Relaxed structures from a DFT study of an O vacancy holding one H in amorphous In-Ga-Zn oxide (In:Ga:Zn = 1:1:2)

They can include metastable forms and reference structures, such as a clean host or a free molecule. Learned potentials proposed many of the starting structures, and made any amorphous part.

A periodic cell (Ga18HIn18O89Zn36, charge +1), relaxed in r2SCAN:
162
Lattice="12.8336 0 0 0 12.8336 0 0 0 12.8336" pbc="T T T"
O 7.823 9.359 0.04
O 2.22 12.609 0.021
O 11.463 5.372 0.143
O 3.049 7.217 0.066
Zn 4.893 7.936 0.063
Zn 5.719 12.362 0.067
O 8.106 5.916 0.209
Zn 11.807 1.688 0.532
O 7.614 12.707 0.69
Zn 8.111 7.646 1.031
Ga 8.307 1.646 1.121
O 3.636 2.113 1.135
O 12.456 12.724 1.095
O 0.639 7.166 1.22
O 10.125 7.843 1.206
O 1.611 10.057 1.33
Zn 3.085 11.218 1.304
Ga 2.133 1.08 1.39
O 10.124 1.415 1.433
O 0.793 2.384 1.387
O 9.923 10.668 1.379
Zn 7.918 10.809 1.402
O 5.564 4.589 1.537
Ga 2.216 6.239 1.464
O 4.893 11.533 1.586
In 11.61 6.514 1.943
O 5.435 7.794 1.875
In 10.793 12.386 2.24
Zn 4.077 3.562 2.289
Zn 10.363 9.191 2.596
O 2.526 4.82 2.667
O 7.864 2.174 2.837
Zn 0.733 3.644 2.823
In 6.305 6.013 2.812
Zn 1.076 8.813 2.829
O 2.495 0.036 2.903
O 7.949 7.219 2.913
O 2.626 7.519 3.021
O 7.095 10.553 3.126
O 12.144 5.003 3.245
O 12.012 8.447 3.225
Ga 4.358 8.178 3.289
Ga 5.377 11.162 3.324
Zn 1.036 11.88 3.61
O 9.264 12.424 3.663
Zn 6.491 2.927 3.893
O 12.117 12.519 3.877
O 4.209 9.863 3.979
O 4.615 2.775 4.064
Zn 3.721 0.886 4.224
O 4.886 6.654 4.349
O 9.404 9.391 4.319
Ga 8.429 10.95 4.331
In 9.111 1.53 4.39
O 7.093 4.792 4.439
O 1.079 10.13 4.404
In 2.888 5.873 4.528
O 5.328 12.561 4.531
H 9.628 3.557 4.6
Ga 8.483 7.79 4.552
O 0.724 3.329 4.743
Zn 11.961 9.545 4.839
O 9.78 6.503 4.946
Ga 8.896 4.895 5.096
Ga 12.575 4.857 5.065
O 1.008 6.226 5.296
Zn 2.752 9.994 5.389
O 7.327 1.68 5.607
Ga 11.695 12.674 5.654
O 7.173 7.692 5.815
Ga 6.515 0.02 5.932
O 10.447 1.183 5.933
O 3.009 1.437 5.92
O 7.8 11.517 5.954
O 11.107 10.948 6.063
Zn 1.199 2.131 6.153
In 6.105 5.849 6.249
In 4.247 2.988 6.275
O 3.663 5.032 6.263
O 2.742 8.209 6.352
O 12.116 8.269 6.352
O 0.377 0.371 6.559
O 11.593 4.943 6.611
Zn 10.781 6.77 6.615
Ga 0.985 7.552 6.561
O 2.898 11.471 6.667
O 8.283 4.926 6.825
Zn 7.679 2.933 7.079
O 5.967 3.821 7.1
Zn 7.006 9.104 7.131
Zn 9.368 11.265 7.182
O 5.173 9.699 7.282
Zn 11.875 9.882 7.53
Ga 4.411 11.344 7.649
O 5.701 12.684 7.575
Ga 4.115 8.215 7.659
O 8.729 9.566 7.733
Ga 1.447 12.157 7.657
O 1.341 3.387 7.753
Zn 10.419 1.552 7.878
Zn 2.745 4.736 7.973
O 5.388 6.917 7.954
Zn 12.447 4.112 8.178
O 0.69 10.601 8.183
O 0.756 6.943 8.264
O 10.035 6.777 8.444
O 10.2 12.47 8.403
O 8.984 2.794 8.472
O 3.875 3.013 8.455
In 8.996 4.982 8.813
O 11.771 2.356 8.995
O 1.701 0.385 9.205
Zn 2.236 2.308 9.15
In 5.614 3.631 9.302
O 3.247 8.5 9.27
O 11.458 9.172 9.284
In 9.284 8.723 9.502
O 4.1 11.578 9.467
Ga 2.004 7.201 9.573
O 6.676 1.858 9.699
O 7.077 5.054 9.742
O 2.955 5.638 9.658
In 11.808 7.099 9.67
In 5.785 0.016 9.788
Zn 6.192 6.842 9.838
O 12.322 5.076 9.991
O 7.224 8.504 10.021
Zn 0.193 10.263 10.021
Zn 12.81 1.079 10.059
Ga 10.492 12.106 10.158
Zn 3.598 9.99 10.518
In 8.504 2.368 10.6
Zn 11.362 3.496 10.65
O 12.266 12.109 10.691
O 9.588 4.238 10.752
Zn 2.808 0.103 10.917
O 9.575 10.649 10.932
O 0.785 7.327 10.964
O 9.571 0.643 11.07
O 2.454 2.166 11.088
O 10.145 7.552 11.109
O 6.786 11.499 11.067
O 1.788 10.242 11.224
O 4.972 3.817 11.403
Ga 6.707 9.645 11.361
O 4.711 0.458 11.57
In 3.609 5.465 11.611
O 12.439 2.292 11.674
O 5.459 6.475 11.655
O 4.939 9.531 11.835
Zn 8.453 12.112 11.839
Zn 0.179 5.606 11.903
Zn 4.181 2.231 12.128
Zn 9.781 5.777 12.117
O 12.279 9.637 12.296
Zn 1.295 3.048 12.35
In 10.271 9.261 12.444
In 6.626 4.654 12.491
O 7.702 2.717 12.568
In 1.307 8.591 12.586
In 0.429 11.447 12.603
O 1.874 4.876 12.676

A periodic cell (Ga18HIn18O89Zn36, charge +1), relaxed in HSE06:
162
Lattice="12.8336 0 0 0 12.8336 0 0 0 12.8336" pbc="T T T"
O 7.825 9.358 0.045
O 2.21 12.614 0.025
O 11.463 5.384 0.141
O 3.038 7.212 0.053
Zn 4.883 7.926 0.059
Zn 5.722 12.385 0.096
O 8.1 5.909 0.179
Zn 11.825 1.675 0.524
O 7.617 12.709 0.689
Zn 8.13 7.626 1.022
Ga 8.317 1.646 1.123
O 3.635 2.124 1.127
O 12.448 12.707 1.095
O 0.64 7.163 1.202
O 10.136 7.845 1.205
O 1.619 10.05 1.314
Zn 3.078 11.232 1.296
Ga 2.143 1.087 1.39
O 10.128 1.402 1.405
O 0.801 2.38 1.379
O 9.929 10.669 1.386
Zn 7.925 10.804 1.408
Ga 2.219 6.253 1.46
O 5.605 4.573 1.585
O 4.884 11.539 1.6
In 11.621 6.521 1.927
O 5.407 7.778 1.879
In 10.785 12.392 2.232
Zn 4.077 3.563 2.29
Zn 10.362 9.187 2.601
O 2.533 4.834 2.658
O 7.887 2.168 2.844
Zn 0.72 3.65 2.81
In 6.291 6.034 2.835
Zn 1.079 8.834 2.823
O 2.49 0.058 2.909
O 7.933 7.225 2.909
O 2.617 7.52 3.018
O 7.09 10.567 3.129
O 12.146 5.025 3.236
O 12.02 8.46 3.217
Ga 4.344 8.179 3.292
Ga 5.374 11.16 3.331
Zn 1.024 11.909 3.615
O 9.262 12.425 3.654
Zn 6.506 2.957 3.864
O 12.093 12.504 3.874
O 4.213 9.858 3.983
O 4.634 2.778 4.06
Zn 3.739 0.893 4.231
O 9.384 9.39 4.31
Ga 8.427 10.954 4.327
In 9.092 1.506 4.411
O 7.091 4.81 4.446
O 4.87 6.662 4.351
O 1.094 10.151 4.396
In 2.889 5.871 4.518
Ga 8.476 7.789 4.547
O 5.327 12.549 4.547
H 9.627 3.555 4.606
O 0.699 3.319 4.724
Zn 11.993 9.545 4.842
O 9.764 6.507 4.953
Ga 8.894 4.898 5.094
Ga 12.58 4.857 5.051
O 1.024 6.214 5.298
Zn 2.754 10.002 5.4
O 7.325 1.665 5.617
Ga 11.687 12.669 5.651
O 7.171 7.683 5.811
Ga 6.513 0.011 5.947
O 10.44 1.175 5.932
O 3.027 1.466 5.918
O 7.812 11.528 5.947
Zn 1.206 2.137 6.141
O 11.111 10.943 6.068
O 3.651 5.03 6.248
In 4.255 3.011 6.262
In 6.122 5.852 6.267
O 12.132 8.262 6.347
O 2.733 8.218 6.367
O 0.387 0.361 6.526
O 11.608 4.948 6.597
Zn 10.781 6.762 6.618
Ga 0.99 7.534 6.563
O 2.9 11.474 6.689
O 8.289 4.92 6.824
Zn 7.673 2.939 7.068
O 5.963 3.833 7.093
Zn 6.995 9.075 7.148
Zn 9.364 11.252 7.186
O 5.165 9.702 7.304
Zn 11.889 9.868 7.53
O 5.712 12.667 7.593
Ga 4.109 8.219 7.665
Ga 4.409 11.345 7.67
Ga 1.438 12.164 7.653
O 1.349 3.385 7.751
O 8.708 9.566 7.763
Zn 10.397 1.542 7.887
O 5.394 6.933 7.946
Zn 2.751 4.735 7.972
Zn 12.457 4.112 8.172
O 0.678 10.62 8.193
O 0.751 6.944 8.266
O 10.195 12.459 8.412
O 8.961 2.789 8.478
O 3.892 3.037 8.45
O 10.033 6.758 8.454
In 8.986 4.971 8.809
O 11.765 2.358 8.982
Zn 2.265 2.293 9.128
O 1.689 0.394 9.195
In 5.625 3.62 9.308
O 3.237 8.495 9.27
O 11.455 9.159 9.28
In 9.288 8.718 9.509
O 4.098 11.588 9.484
Ga 1.993 7.202 9.573
O 6.663 1.851 9.722
O 7.069 5.053 9.703
O 2.951 5.65 9.658
In 11.8 7.097 9.671
In 5.792 0.005 9.803
Zn 6.202 6.836 9.853
O 12.316 5.086 9.989
O 7.241 8.491 10.041
Zn 0.183 10.274 10.026
Zn 12.8 1.081 10.056
Ga 10.484 12.105 10.164
Zn 3.596 9.982 10.52
In 8.49 2.369 10.604
Zn 11.364 3.497 10.63
O 9.58 4.222 10.737
O 12.255 12.114 10.702
Zn 2.813 0.106 10.916
O 9.586 10.646 10.947
O 0.775 7.339 10.959
O 9.547 0.644 11.052
O 2.465 2.157 11.076
O 10.151 7.564 11.109
O 6.795 11.489 11.052
O 1.783 10.241 11.232
O 4.983 3.824 11.412
Ga 6.717 9.642 11.366
O 4.723 0.452 11.578
In 3.607 5.461 11.598
O 12.44 2.299 11.666
O 5.45 6.452 11.666
O 4.95 9.515 11.825
Zn 8.448 12.108 11.836
Zn 0.184 5.618 11.904
Zn 4.185 2.229 12.117
Zn 9.783 5.765 12.105
Zn 1.304 3.04 12.336
O 12.28 9.646 12.305
In 10.28 9.262 12.449
In 6.615 4.641 12.533
O 7.704 2.719 12.577
In 1.298 8.594 12.58
In 0.429 11.444 12.608
O 1.881 4.872 12.653

A periodic cell (Ga18HIn18O89Zn36, net moment 1 μB), relaxed in r2SCAN:
162
Lattice="12.8336 0 0 0 12.8336 0 0 0 12.8336" pbc="T T T"
O 3.06 7.211 0.099
Zn 4.896 7.932 0.098
O 7.815 9.316 0.082
Zn 5.719 12.322 0.068
O 2.209 12.602 0.052
O 11.482 5.368 0.172
O 8.108 5.888 0.205
Zn 11.804 1.69 0.559
O 7.606 12.665 0.684
Ga 8.265 1.618 1.116
O 3.641 2.105 1.138
Zn 8.113 7.591 1.06
O 12.451 12.723 1.125
O 0.638 7.16 1.22
O 10.108 7.848 1.245
O 1.624 10.052 1.316
Zn 3.086 11.222 1.337
Ga 2.137 1.083 1.41
O 10.099 1.43 1.427
O 0.798 2.384 1.414
O 5.434 4.669 1.414
O 9.933 10.702 1.363
Zn 7.925 10.786 1.416
Ga 2.212 6.239 1.489
O 4.892 11.538 1.609
O 5.489 7.86 1.917
In 11.617 6.511 1.977
Zn 4.064 3.566 2.281
In 10.78 12.421 2.269
Zn 10.446 9.258 2.565
O 2.528 4.837 2.697
O 7.749 2.076 2.8
In 6.149 5.99 2.799
Zn 1.1 8.846 2.831
O 2.508 0.056 2.931
Zn 0.748 3.641 2.857
O 8.014 6.945 2.95
O 2.637 7.549 3.022
O 7.103 10.568 3.146
O 12.045 8.47 3.207
O 12.15 4.985 3.266
Ga 4.361 8.219 3.321
Ga 5.391 11.197 3.35
Zn 1.025 11.955 3.662
O 9.268 12.496 3.697
Ga 8.943 5.134 3.787
Zn 6.49 2.873 3.936
O 12.111 12.6 3.905
O 4.215 9.902 4.002
O 4.602 2.805 4.058
H 9.622 3.528 4.203
O 9.406 9.436 4.242
Zn 3.736 0.908 4.252
O 7.098 4.774 4.347
Ga 8.446 11.009 4.333
In 9.192 1.664 4.354
O 4.873 6.694 4.373
O 1.104 10.181 4.377
Ga 8.544 7.836 4.525
In 2.881 5.91 4.57
O 5.361 12.6 4.551
O 0.73 3.315 4.768
O 9.793 6.484 4.798
Zn 12.011 9.535 4.856
Ga 12.572 4.845 5.093
O 0.974 6.234 5.274
Zn 2.735 9.983 5.409
O 7.366 1.727 5.603
Ga 11.685 12.7 5.69
O 7.229 7.795 5.765
Ga 6.565 0.07 5.95
O 10.413 1.159 6.008
O 3.054 1.46 5.951
O 7.792 11.497 5.974
O 11.105 10.968 6.071
Zn 1.233 2.127 6.175
In 4.269 3.054 6.266
O 3.526 5.006 6.297
In 6.425 5.875 6.291
O 2.765 8.173 6.329
O 12.223 8.374 6.36
O 0.405 0.362 6.564
O 11.598 4.803 6.638
Zn 10.14 6.089 6.633
Ga 0.97 7.54 6.56
O 2.893 11.468 6.675
Zn 7.822 3.116 6.934
O 8.369 5.081 6.939
O 6.02 3.875 7.089
Zn 7.032 9.228 7.072
O 5.176 9.691 7.234
Zn 9.404 11.272 7.188
Zn 11.901 9.871 7.538
Ga 4.16 8.17 7.61
Ga 4.426 11.336 7.623
O 5.724 12.669 7.576
Ga 1.452 12.152 7.684
O 1.324 3.323 7.817
O 8.723 9.6 7.781
Zn 10.369 1.551 7.918
O 5.468 6.908 7.928
Zn 2.678 4.721 8.007
Zn 12.424 4.029 8.218
O 0.687 10.621 8.241
O 0.811 6.869 8.257
O 3.894 2.998 8.436
O 8.937 2.808 8.506
O 9.994 6.715 8.505
O 10.188 12.464 8.451
In 8.909 4.961 8.992
O 11.729 2.313 9.059
O 1.712 0.369 9.241
Zn 2.282 2.278 9.179
O 3.303 8.463 9.24
In 5.627 3.586 9.287
O 11.465 9.143 9.296
O 4.119 11.533 9.445
In 9.293 8.678 9.502
In 11.835 7.063 9.577
Ga 2.044 7.183 9.571
O 2.985 5.615 9.687
O 6.652 1.814 9.752
Zn 6.138 6.85 9.842
In 5.781 12.805 9.794
O 7.015 5.02 9.912
O 12.308 5.05 10.011
Zn 12.816 1.061 10.089
O 7.243 8.46 10.066
Zn 0.183 10.235 10.06
Ga 10.502 12.08 10.19
Zn 3.608 9.96 10.502
In 8.489 2.302 10.624
Zn 11.356 3.474 10.699
O 12.272 12.093 10.734
O 9.574 4.175 10.853
O 0.803 7.324 10.945
Zn 2.791 0.081 10.954
O 9.585 10.616 10.955
O 9.579 0.608 11.115
O 2.461 2.15 11.117
O 10.17 7.52 11.119
O 6.792 11.46 11.075
O 1.807 10.227 11.233
O 4.949 3.792 11.39
Ga 6.713 9.609 11.388
O 4.694 0.409 11.578
O 12.456 2.278 11.706
In 3.613 5.439 11.651
O 5.437 6.492 11.665
Zn 0.175 5.623 11.902
O 4.937 9.521 11.85
Zn 8.461 12.061 11.857
Zn 4.205 2.2 12.135
Zn 9.807 5.772 12.156
O 12.289 9.62 12.312
Zn 1.304 3.047 12.372
In 6.63 4.654 12.412
In 10.28 9.221 12.443
O 7.652 2.682 12.562
In 1.324 8.575 12.582
In 0.425 11.432 12.642
O 1.863 4.876 12.693

A periodic cell (Ga18HIn18O89Zn36, net moment 1 μB), relaxed in HSE06:
162
Lattice="12.8336 0 0 0 12.8336 0 0 0 12.8336" pbc="T T T"
O 3.046 7.21 0.078
Zn 4.884 7.924 0.085
O 7.816 9.323 0.083
Zn 5.722 12.346 0.092
O 2.197 12.612 0.055
O 11.479 5.376 0.173
O 8.098 5.894 0.169
Zn 11.817 1.678 0.553
O 7.608 12.669 0.682
Zn 8.126 7.583 1.047
Ga 8.272 1.621 1.124
O 3.637 2.12 1.132
O 12.44 12.707 1.124
O 0.632 7.154 1.185
O 10.119 7.849 1.238
O 1.628 10.051 1.296
Zn 3.076 11.242 1.329
Ga 2.144 1.094 1.411
O 10.101 1.418 1.405
O 0.803 2.383 1.406
O 9.938 10.702 1.376
Zn 7.931 10.786 1.421
O 5.481 4.659 1.464
Ga 2.21 6.254 1.476
O 4.883 11.545 1.619
O 5.46 7.852 1.909
In 11.627 6.521 1.958
Zn 4.072 3.571 2.282
In 10.771 12.426 2.263
Zn 10.428 9.245 2.575
O 2.53 4.851 2.679
O 7.764 2.072 2.809
Zn 0.734 3.652 2.842
In 6.146 6.017 2.825
Zn 1.099 8.871 2.82
O 2.503 0.08 2.934
O 7.993 6.974 2.942
O 2.615 7.552 3.004
O 7.099 10.587 3.146
O 12.049 8.485 3.194
O 12.151 5.013 3.259
Ga 4.334 8.22 3.303
Ga 5.386 11.194 3.353
Zn 1.016 11.984 3.667
O 9.269 12.498 3.695
Ga 8.941 5.121 3.786
Zn 6.507 2.898 3.93
O 12.088 12.583 3.902
O 4.214 9.896 3.995
O 4.62 2.81 4.057
O 9.378 9.431 4.239
Zn 3.755 0.918 4.255
H 9.62 3.485 4.262
Ga 8.443 11.015 4.331
In 9.176 1.644 4.38
O 7.096 4.796 4.364
O 4.84 6.706 4.351
O 1.122 10.203 4.365
In 2.88 5.902 4.549
Ga 8.53 7.83 4.523
O 5.357 12.585 4.564
O 0.711 3.311 4.749
O 9.765 6.477 4.806
Zn 12.046 9.543 4.852
Ga 12.579 4.848 5.082
O 0.994 6.223 5.277
Zn 2.741 9.989 5.415
O 7.36 1.712 5.615
Ga 11.679 12.693 5.689
O 7.227 7.774 5.773
O 3.071 1.486 5.948
Ga 6.56 0.057 5.96
O 10.409 1.143 6.016
O 7.801 11.505 5.969
O 11.107 10.963 6.075
Zn 1.241 2.134 6.16
In 4.278 3.073 6.258
O 3.513 4.998 6.272
In 6.465 5.864 6.329
O 2.767 8.182 6.344
O 12.261 8.385 6.346
O 0.418 0.351 6.53
O 11.615 4.81 6.628
Zn 10.138 6.063 6.636
Ga 0.986 7.528 6.559
O 2.897 11.465 6.698
Zn 7.816 3.098 6.948
O 8.379 5.06 6.958
O 6.021 3.876 7.088
Zn 7.027 9.194 7.093
Zn 9.402 11.258 7.192
O 5.175 9.69 7.259
Zn 11.918 9.86 7.535
Ga 4.162 8.168 7.616
Ga 4.426 11.333 7.643
O 5.733 12.653 7.592
Ga 1.447 12.16 7.68
O 1.333 3.323 7.811
O 8.71 9.597 7.809
Zn 10.356 1.533 7.934
O 5.477 6.913 7.926
Zn 2.687 4.721 7.998
Zn 12.437 4.029 8.214
O 0.803 6.875 8.256
O 0.673 10.646 8.255
O 3.91 3.024 8.433
O 8.921 2.794 8.524
O 9.989 6.693 8.52
O 10.186 12.447 8.463
O 11.731 2.316 9.047
In 8.908 4.943 9
O 1.705 0.379 9.232
Zn 2.307 2.268 9.156
O 3.296 8.454 9.238
In 5.635 3.575 9.297
O 11.461 9.128 9.288
In 9.3 8.667 9.508
O 4.12 11.543 9.459
In 11.828 7.061 9.574
Ga 2.031 7.186 9.566
O 2.973 5.625 9.68
O 6.64 1.808 9.771
In 5.787 12.794 9.807
O 7.012 5.013 9.882
Zn 6.155 6.843 9.857
O 12.301 5.061 10.01
Zn 12.81 1.062 10.088
O 7.261 8.45 10.081
Zn 0.172 10.245 10.067
Ga 10.495 12.079 10.2
Zn 3.607 9.951 10.5
In 8.473 2.303 10.637
Zn 11.361 3.474 10.682
O 12.262 12.099 10.747
O 9.57 4.158 10.847
O 0.794 7.338 10.936
Zn 2.795 0.088 10.953
O 9.596 10.615 10.972
O 9.558 0.611 11.099
O 2.469 2.145 11.104
O 10.177 7.533 11.121
O 6.801 11.454 11.06
O 1.805 10.229 11.238
O 4.956 3.801 11.4
Ga 6.725 9.609 11.388
O 4.703 0.407 11.583
In 3.606 5.438 11.629
O 12.456 2.283 11.7
O 5.426 6.468 11.671
O 4.951 9.505 11.832
Zn 0.176 5.641 11.906
Zn 8.457 12.06 11.854
Zn 4.204 2.201 12.126
Zn 9.807 5.765 12.147
O 12.29 9.631 12.31
Zn 1.309 3.042 12.359
In 10.291 9.224 12.445
In 6.615 4.648 12.453
O 7.651 2.687 12.574
In 1.316 8.58 12.571
In 0.425 11.431 12.647
O 1.869 4.875 12.668

A periodic cell (Ga18HIn18O89Zn36, charge -1), relaxed in r2SCAN:
162
Lattice="12.8336 0 0 0 12.8336 0 0 0 12.8336" pbc="T T T"
O 3.025 7.202 0.085
Zn 4.869 7.913 0.093
O 7.794 9.335 0.074
Zn 5.652 12.32 0.092
O 2.184 12.616 0.056
O 11.448 5.359 0.184
O 8.093 5.933 0.204
Zn 11.768 1.594 0.463
O 7.515 12.684 0.697
O 10.031 1.156 1.101
Ga 8.247 1.621 1.112
O 3.5 2.12 1.15
Zn 8.084 7.629 1.088
O 12.491 12.682 1.151
O 0.637 7.113 1.271
O 10.109 7.81 1.257
O 1.602 10.034 1.356
O 9.894 10.61 1.379
Zn 7.896 10.806 1.413
Zn 3.03 11.26 1.374
Ga 1.988 1.094 1.45
O 0.623 2.366 1.452
O 5.624 4.553 1.518
Ga 2.236 6.21 1.511
O 4.851 11.51 1.632
O 5.422 7.751 1.895
In 11.602 6.486 1.999
In 10.789 12.305 2.221
Zn 4.124 3.526 2.291
O 2.772 4.896 2.659
Zn 10.332 9.159 2.652
O 8.078 2.283 2.818
O 2.455 0.038 2.936
In 6.292 5.953 2.853
Zn 1.082 8.807 2.879
O 7.902 7.229 2.969
Zn 12.402 2.983 3.061
O 2.617 7.547 3.069
O 7.111 10.607 3.151
Ga 4.361 8.157 3.317
O 12.012 8.466 3.257
O 11.906 4.972 3.354
Ga 5.38 11.15 3.363
O 9.29 12.571 3.621
Zn 1.07 11.854 3.722
In 10.014 1.896 3.844
O 12.071 12.191 3.925
O 4.74 2.725 4.004
Zn 6.67 2.784 3.955
O 4.246 9.834 4.032
Zn 3.754 0.922 4.188
O 9.357 9.482 4.328
Ga 8.469 11.122 4.312
O 4.903 6.67 4.394
O 7.072 4.802 4.514
In 2.93 5.811 4.526
O 1.137 10.083 4.472
Ga 8.42 7.893 4.587
O 5.289 12.526 4.575
O 0.528 3.223 4.772
H 9.628 3.683 4.848
Zn 11.978 9.615 4.852
O 9.715 6.625 5.025
Ga 12.578 4.853 5.091
Ga 8.863 4.996 5.175
O 1.052 6.178 5.315
Zn 2.805 9.954 5.441
Ga 11.653 12.651 5.675
O 6.866 1.829 5.773
O 10.416 1.142 5.938
O 3.068 1.497 5.891
O 7.112 7.782 5.851
Ga 6.483 0.053 5.97
O 7.788 11.569 5.961
O 11.088 10.923 6.14
Zn 1.255 2.133 6.158
In 4.492 2.902 6.247
O 3.725 4.936 6.228
In 6.095 5.894 6.287
O 12.14 8.274 6.347
O 2.75 8.18 6.419
O 0.427 0.318 6.469
Zn 10.775 6.809 6.649
Ga 0.988 7.522 6.568
O 11.628 5.013 6.665
O 2.904 11.46 6.697
O 8.24 5.056 6.908
Zn 7.672 2.978 7.084
Zn 6.997 9.187 7.159
Zn 9.349 11.322 7.184
O 5.982 3.954 7.271
O 5.144 9.683 7.364
Zn 11.876 9.854 7.561
Ga 1.43 12.142 7.65
O 5.713 12.607 7.645
Ga 4.104 8.193 7.734
Ga 4.386 11.328 7.715
Zn 10.417 1.572 7.826
O 1.354 3.373 7.774
O 8.695 9.642 7.809
Zn 2.844 4.637 7.934
O 5.365 6.894 8.024
Zn 12.47 4.119 8.19
O 0.693 10.587 8.207
O 0.727 6.961 8.287
O 3.913 2.898 8.448
O 10.236 12.476 8.417
O 8.985 2.834 8.467
O 10.024 6.808 8.489
In 8.968 5.011 8.867
O 11.764 2.354 8.982
O 1.671 0.371 9.202
Zn 2.245 2.288 9.167
O 3.23 8.452 9.343
O 11.458 9.171 9.322
In 5.595 3.61 9.367
In 9.277 8.738 9.537
O 4.052 11.569 9.531
O 2.944 5.57 9.642
Ga 1.988 7.133 9.588
O 6.675 1.839 9.713
In 11.801 7.094 9.706
In 5.77 0.006 9.82
O 7.08 5.021 9.899
Zn 6.181 6.818 9.879
Zn 12.792 1.063 10.047
O 12.323 5.071 10.016
Zn 0.191 10.262 10.04
O 7.222 8.475 10.065
Ga 10.474 12.084 10.167
In 8.5 2.371 10.592
Zn 11.364 3.478 10.636
Zn 3.573 9.966 10.567
O 12.248 12.094 10.727
O 9.603 4.233 10.777
Zn 2.775 0.097 10.944
O 9.517 0.619 11.018
O 0.783 7.293 10.995
O 9.563 10.636 10.973
O 2.407 2.149 11.112
O 10.139 7.547 11.142
O 6.774 11.474 11.075
O 1.763 10.215 11.26
O 4.926 3.791 11.438
Ga 6.697 9.628 11.391
O 4.684 0.45 11.596
In 3.574 5.44 11.623
O 12.44 2.268 11.652
O 5.414 6.461 11.671
Zn 0.163 5.578 11.946
O 4.928 9.517 11.871
Zn 8.428 12.128 11.871
Zn 4.119 2.212 12.172
Zn 9.778 5.77 12.155
O 12.265 9.598 12.348
Zn 1.262 3.024 12.437
O 7.664 2.702 12.543
In 6.632 4.649 12.468
In 10.252 9.234 12.489
In 1.289 8.551 12.631
In 0.426 11.407 12.634
O 1.857 4.85 12.683

A periodic cell (Ga18HIn18O89Zn36, charge -1), relaxed in HSE06:
162
Lattice="12.8336 0 0 0 12.8336 0 0 0 12.8336" pbc="T T T"
O 3.014 7.2 0.07
Zn 4.861 7.903 0.09
O 7.796 9.331 0.078
Zn 5.653 12.345 0.125
O 2.175 12.621 0.064
O 11.449 5.368 0.178
O 8.089 5.925 0.173
Zn 11.778 1.575 0.453
O 7.519 12.681 0.694
O 10.032 1.146 1.083
Ga 8.256 1.62 1.112
O 3.507 2.13 1.143
Zn 8.106 7.607 1.08
O 12.471 12.658 1.139
O 0.639 7.105 1.253
O 10.122 7.808 1.258
O 1.609 10.025 1.341
O 0.629 2.35 1.444
O 9.899 10.604 1.384
Zn 7.901 10.797 1.419
Zn 3.019 11.276 1.376
Ga 2.005 1.104 1.453
O 5.653 4.552 1.548
Ga 2.244 6.228 1.508
O 4.841 11.516 1.649
O 5.397 7.736 1.901
In 11.613 6.484 1.981
In 10.781 12.307 2.213
Zn 4.132 3.53 2.294
O 2.792 4.917 2.649
Zn 10.335 9.154 2.657
O 8.078 2.267 2.818
O 2.451 0.054 2.942
In 6.278 5.968 2.873
Zn 1.086 8.827 2.876
O 7.887 7.232 2.966
Zn 12.397 2.982 3.059
O 2.61 7.551 3.065
O 7.107 10.626 3.155
O 11.909 4.991 3.345
Ga 4.349 8.157 3.321
O 12.02 8.478 3.253
Ga 5.377 11.149 3.373
O 9.294 12.567 3.613
Zn 1.056 11.882 3.735
In 10.012 1.885 3.845
O 12.054 12.189 3.919
O 4.745 2.727 4.007
Zn 6.679 2.782 3.964
O 4.252 9.828 4.037
Zn 3.767 0.924 4.203
O 9.335 9.483 4.317
Ga 8.466 11.13 4.311
O 4.89 6.674 4.399
O 7.066 4.817 4.52
In 2.931 5.81 4.516
O 1.152 10.104 4.466
Ga 8.41 7.895 4.582
O 5.288 12.516 4.592
O 0.531 3.232 4.762
H 9.628 3.696 4.838
Zn 12.007 9.615 4.856
O 9.698 6.634 5.035
Ga 12.586 4.86 5.075
Ga 8.856 5.005 5.17
O 1.066 6.176 5.311
Zn 2.809 9.959 5.452
Ga 11.646 12.648 5.67
O 6.864 1.82 5.777
O 7.108 7.772 5.848
O 10.421 1.141 5.937
O 3.079 1.518 5.897
Ga 6.481 0.05 5.984
O 7.8 11.586 5.956
Zn 1.256 2.139 6.149
O 11.091 10.92 6.142
In 4.483 2.929 6.239
O 3.709 4.937 6.218
In 6.103 5.896 6.296
O 12.154 8.27 6.345
O 0.435 0.306 6.441
O 2.742 8.189 6.435
O 11.645 5.021 6.649
Ga 0.992 7.508 6.57
Zn 10.776 6.803 6.651
O 2.908 11.46 6.72
O 8.245 5.043 6.906
Zn 7.668 2.987 7.07
Zn 6.988 9.154 7.181
Zn 9.346 11.304 7.188
O 5.974 3.961 7.258
O 5.139 9.685 7.388
Zn 11.89 9.845 7.559
Ga 1.424 12.148 7.646
Ga 4.098 8.196 7.741
Ga 4.388 11.33 7.735
O 5.723 12.595 7.662
Zn 10.395 1.56 7.834
O 1.359 3.37 7.775
O 8.681 9.634 7.832
Zn 2.843 4.639 7.938
O 5.369 6.907 8.017
Zn 12.476 4.12 8.182
O 0.682 10.608 8.216
O 0.723 6.962 8.289
O 10.226 12.463 8.426
O 8.961 2.826 8.474
O 3.925 2.927 8.451
O 10.021 6.788 8.5
In 8.96 4.998 8.862
O 11.758 2.355 8.968
O 1.661 0.379 9.193
Zn 2.269 2.276 9.151
O 3.219 8.45 9.343
O 11.455 9.158 9.317
In 5.61 3.602 9.364
In 9.283 8.733 9.545
O 4.052 11.578 9.546
O 2.94 5.586 9.645
Ga 1.976 7.139 9.591
O 6.66 1.833 9.739
In 11.793 7.092 9.706
In 5.777 12.828 9.835
O 7.076 5.019 9.864
Zn 6.19 6.814 9.89
Zn 12.782 1.064 10.044
O 12.316 5.082 10.013
Zn 0.181 10.272 10.045
O 7.238 8.465 10.079
Ga 10.466 12.083 10.173
In 8.487 2.371 10.596
Zn 11.367 3.479 10.616
Zn 3.573 9.959 10.57
O 12.238 12.097 10.734
O 9.596 4.217 10.761
Zn 2.78 0.1 10.947
O 9.497 0.619 11.002
O 0.771 7.306 10.989
O 9.574 10.631 10.985
O 2.415 2.138 11.105
O 10.146 7.559 11.143
O 6.785 11.462 11.056
O 1.759 10.214 11.268
O 4.937 3.797 11.438
Ga 6.707 9.624 11.394
O 4.695 0.445 11.605
O 12.437 2.273 11.645
In 3.575 5.435 11.61
O 5.407 6.441 11.679
Zn 0.17 5.589 11.945
O 4.941 9.5 11.86
Zn 8.424 12.124 11.865
Zn 9.78 5.757 12.139
Zn 4.122 2.212 12.16
Zn 1.264 3.018 12.428
O 12.266 9.602 12.355
O 7.667 2.705 12.548
In 6.622 4.638 12.499
In 10.261 9.235 12.495
In 1.28 8.552 12.627
In 0.429 11.4 12.638
O 1.865 4.845 12.659
